Relaxed structures: F-43m TiPtGe(110) on F-43m CdS(110)

1 cell of TiPtGe(110) on 1 of CdS(110), with [1-10] along [1-10]; the film is strained by −1.3% and −1.3% in the plane and +1.1% along its normal. The learned potential PET-MAD placed the film on the substrate, for up to three pairs of terminations. DFT then relaxed up to 6 Å on each side of the interface, with the rest of the substrate held and the rest of the film rigid, and the same atoms of each slab alone.

The interface (11 Cd, 11 Ge, 11 Pt, 11 S and 11 Ti atoms), relaxed in r2SCAN+rVV10:
55
Lattice="4.1451 0 0 0 5.862 0 0 0 57.6" pbc="T T F"
S 2.08 1.59 6.728
Cd 0.007 0.443 7.377
Cd 2.078 2.965 8.825
S 0.005 4.418 8.994
S 2.076 1.511 10.966
Cd 0.003 0.048 11.06
Cd 2.072 2.931 13.07
S 0 4.396 13.07
Cd 0 0 15.143
S 2.072 1.466 15.143
Cd 2.072 2.931 17.215
S 0 4.396 17.215
Cd 0 0 19.288
S 2.072 1.466 19.288
Cd 2.072 2.931 21.36
S 0 4.396 21.36
Cd 4.087 0.017 23.417
S 2.018 1.464 23.426
Cd 2.029 2.925 25.479
S 4.112 4.408 25.463
S 2.637 1.813 27.706
Cd 3.473 5.282 27.748
Ti 0.92 1.692 29.486
Pt 3.037 3.279 29.682
Ge 1.013 4.798 29.676
Pt 0.948 0.404 31.745
Ge 3.017 1.847 31.743
Ti 3.029 4.75 31.724
Pt 3.017 3.32 33.849
Ti 0.945 1.847 33.853
Ge 0.946 4.808 33.853
Pt 0.945 0.391 35.969
Ge 3.016 1.871 35.97
Ti 3.017 4.775 35.968
Ti 0.944 1.844 38.091
Pt 3.018 3.322 38.091
Ge 0.944 4.802 38.093
Pt 0.945 0.391 40.214
Ge 3.016 1.871 40.216
Ti 3.017 4.775 40.214
Ti 0.944 1.844 42.337
Pt 3.018 3.322 42.337
Ge 0.944 4.802 42.339
Pt 0.945 0.391 44.46
Ge 3.016 1.871 44.462
Ti 3.017 4.775 44.46
Ti 0.945 1.843 46.563
Pt 3.015 3.315 46.583
Ge 0.943 4.797 46.568
Pt 0.943 0.404 48.666
Ge 3.016 1.848 48.676
Ti 3.016 4.785 48.716
Pt 3.015 3.341 50.692
Ti 0.944 1.837 50.779
Ge 0.938 4.83 50.886

The strained slab of F-43m TiPtGe(110) alone (11 Ge, 11 Pt and 11 Ti atoms), relaxed in r2SCAN+rVV10:
33
Lattice="4.1451 0 0 0 5.862 0 0 0 34.56" pbc="T T F"
Ge 0.923 4.838 6.598
Ti 0.922 1.785 6.718
Pt 2.995 3.293 6.794
Pt 0.924 0.417 8.822
Ge 2.996 1.85 8.815
Ti 2.996 4.779 8.768
Ti 0.924 1.852 10.926
Pt 2.996 3.318 10.918
Ge 0.924 4.801 10.918
Pt 0.925 0.39 13.035
Ge 2.996 1.87 13.037
Ti 2.997 4.774 13.035
Ti 0.924 1.843 15.158
Pt 2.998 3.321 15.158
Ge 0.924 4.801 15.16
Pt 0.925 0.39 17.281
Ge 2.996 1.87 17.283
Ti 2.997 4.774 17.281
Ti 0.924 1.843 19.404
Pt 2.998 3.321 19.404
Ge 0.924 4.801 19.406
Pt 0.925 0.39 21.527
Ge 2.996 1.87 21.529
Ti 2.997 4.774 21.527
Ti 0.924 1.842 23.63
Pt 2.995 3.315 23.649
Ge 0.923 4.796 23.635
Pt 0.923 0.403 25.733
Ge 2.995 1.847 25.743
Ti 2.996 4.785 25.783
Ti 0.924 1.836 27.846
Pt 2.994 3.34 27.759
Ge 0.918 4.829 27.953
